Relaxed structures: Pm-3m RuAl(110) on Ia-3d Y3Al5O12(110)

8 cells of RuAl(110) on 1 of Y3Al5O12(110), with [1-1-1] along [1-1-1]; the film is strained by +0.5% and +0.5% in the plane and −0.2% along its normal. The learned potential PET-MAD placed the film on the substrate, for up to three pairs of terminations. DFT then relaxed up to 6 Å on each side of the interface, with the rest of the substrate held and the rest of the film rigid, and the same atoms of each slab alone.

The strained slab of Pm-3m RuAl(110) alone (48 Al and 48 Ru atoms), relaxed in r2SCAN+rVV10:
96
Lattice="10.3752 0 0 -3.4584 9.7819 0 0 0 24" pbc="T T F"
Al 0.896 1.171 6.796
Ru 3.491 1.169 6.773
Al 6.084 1.171 6.796
Ru 8.678 1.168 6.774
Ru 0.034 3.617 6.773
Al 2.628 3.615 6.796
Ru 5.221 3.617 6.773
Al 7.816 3.614 6.796
Al -0.834 6.062 6.796
Ru 1.761 6.06 6.773
Al 4.354 6.063 6.796
Ru 6.948 6.059 6.773
Ru -1.695 8.508 6.773
Al 0.899 8.506 6.796
Ru 3.493 8.508 6.773
Al 6.087 8.505 6.796
Al -0.832 2.393 8.844
Al 4.356 2.393 8.844
Al 0.897 4.838 8.844
Al 6.085 4.838 8.845
Al -2.561 7.284 8.843
Al 2.627 7.284 8.843
Al -0.832 9.729 8.845
Al 4.356 9.729 8.845
Ru 1.762 2.393 8.873
Ru 6.95 2.393 8.873
Ru -1.696 4.838 8.873
Ru 3.491 4.838 8.873
Ru 0.033 7.284 8.873
Ru 5.221 7.284 8.873
Ru -3.426 9.729 8.873
Ru 1.762 9.729 8.873
Ru 3.491 1.17 10.943
Ru 8.678 1.17 10.943
Ru 0.032 3.615 10.943
Ru 5.22 3.615 10.943
Ru 1.762 6.061 10.943
Ru 6.949 6.061 10.943
Ru -1.697 8.506 10.943
Ru 3.49 8.506 10.943
Al 0.897 1.17 10.954
Al 6.085 1.17 10.955
Al 2.626 3.616 10.954
Al 7.814 3.616 10.955
Al -0.832 6.061 10.954
Al 4.355 6.061 10.955
Al 0.897 8.506 10.954
Al 6.084 8.506 10.954
Al -0.833 2.392 13.037
Al 4.355 2.392 13.037
Al 0.896 4.838 13.037
Al 6.084 4.838 13.037
Al -2.562 7.283 13.037
Al 2.625 7.283 13.037
Al -0.833 9.729 13.037
Al 4.355 9.729 13.037
Ru 1.762 2.392 13.053
Ru 6.949 2.392 13.053
Ru -1.696 4.837 13.053
Ru 3.491 4.837 13.053
Ru 0.033 7.283 13.053
Ru 5.22 7.283 13.053
Ru -3.426 9.728 13.053
Ru 1.762 9.728 13.053
Al 0.897 1.17 15.147
Ru 3.491 1.17 15.114
Al 6.085 1.17 15.147
Ru 8.679 1.17 15.114
Ru 0.033 3.615 15.114
Al 2.626 3.615 15.147
Ru 5.221 3.615 15.114
Al 7.814 3.615 15.147
Al -0.832 6.061 15.147
Ru 1.762 6.061 15.114
Al 4.355 6.061 15.147
Ru 6.95 6.061 15.114
Ru -1.696 8.506 15.114
Al 0.897 8.506 15.147
Ru 3.491 8.506 15.114
Al 6.085 8.506 15.147
Al -0.831 2.395 17.177
Ru 1.765 2.394 17.208
Al 4.356 2.395 17.177
Ru 6.952 2.394 17.208
Ru -1.694 4.84 17.208
Al 0.898 4.84 17.177
Ru 3.494 4.84 17.208
Al 6.086 4.84 17.177
Al -2.56 7.286 17.177
Ru 0.036 7.285 17.208
Al 2.627 7.286 17.177
Ru 5.223 7.285 17.208
Ru -3.423 9.731 17.208
Al -0.831 9.731 17.177
Ru 1.765 9.731 17.208
Al 4.356 9.731 17.177
